Relaxed structures: CaAsPN4

In CaAsPN4, every Ca atom was replaced by Mg, Sr or Ba. Each began in the structure of CaAsPN4, and the atoms and the lattice relaxed within its symmetry.

MgAsPN4 (Cc), relaxed in PBEsol:
{"group": "Cc", "cell": {"a": 7.08, "b": 12.607, "c": 5.228, "beta": 131.46}, "sites": [["As", "4a", 0.279, 0.4311, 0.8228], ["Mg", "4a", 0.3594, 0.154, 0.6495], ["N", "4a", 0.089, 0.1056, 0.7179], ["N", "4a", 0.1315, 0.3028, 0.6531], ["N", "4a", 0.1697, 0.4611, 0.4081], ["N", "4a", 0.3197, 0.2378, 0.2678], ["P", "4a", 0.0831, 0.2254, 0.8527]]}

SrAsPN4 (Cc), relaxed in PBEsol:
{"group": "Cc", "cell": {"a": 7.17, "b": 12.17, "c": 5.41, "beta": 128.27}, "sites": [["As", "4a", 0.1862, 0.3175, 0.71], ["N", "4a", 0.0787, 0.3482, 0.932], ["N", "4a", 0.2257, 0.4442, 0.5771], ["N", "4a", 0.3245, 0.0035, 0.4834], ["N", "4a", 0.4983, 0.2868, 0.9331], ["P", "4a", 0.489, 0.0205, 0.3691], ["Sr", "4a", 0.0071, 0.1254, 0.986]]}

BaAsPN4 (Cc), relaxed in PBEsol:
{"group": "Cc", "cell": {"a": 7.347, "b": 12.567, "c": 5.482, "beta": 128.13}, "sites": [["As", "4a", 0.1741, 0.3189, 0.7014], ["Ba", "4a", 0.0194, 0.1302, 0.9928], ["N", "4a", 0.0815, 0.3549, 0.9313], ["N", "4a", 0.2223, 0.4403, 0.5752], ["N", "4a", 0.3385, 0.0045, 0.4922], ["N", "4a", 0.4769, 0.2802, 0.9247], ["P", "4a", 0.4967, 0.018, 0.3731]]}

SrAsPN4 (Cc), held on the lattice of CaAsPN4, relaxed in r2SCAN:
{"group": "Cc", "cell": {"a": 7.139, "b": 11.899, "c": 5.368, "beta": 129.14}, "sites": [["As", "4a", 0.1916, 0.3173, 0.7159], ["N", "4a", 0.0046, 0.2118, 0.4386], ["N", "4a", 0.0753, 0.3456, 0.928], ["N", "4a", 0.2254, 0.4454, 0.5797], ["N", "4a", 0.3209, 0.0038, 0.4778], ["P", "4a", 0.4857, 0.0212, 0.3663], ["Sr", "4a", 0.0058, 0.1265, 0.9843]]}

SrAsPN4 (Cc), held on the lattice of CaAsPN4, relaxed in PBEsol:
{"group": "Cc", "cell": {"a": 7.15, "b": 11.829, "c": 5.361, "beta": 129.14}, "sites": [["As", "4a", 0.1929, 0.3169, 0.7171], ["N", "4a", 0.0078, 0.2096, 0.4388], ["N", "4a", 0.0745, 0.3435, 0.9293], ["N", "4a", 0.2273, 0.4467, 0.5813], ["N", "4a", 0.3186, 0.0034, 0.4757], ["P", "4a", 0.4847, 0.022, 0.3659], ["Sr", "4a", 0.0036, 0.1254, 0.9826]]}
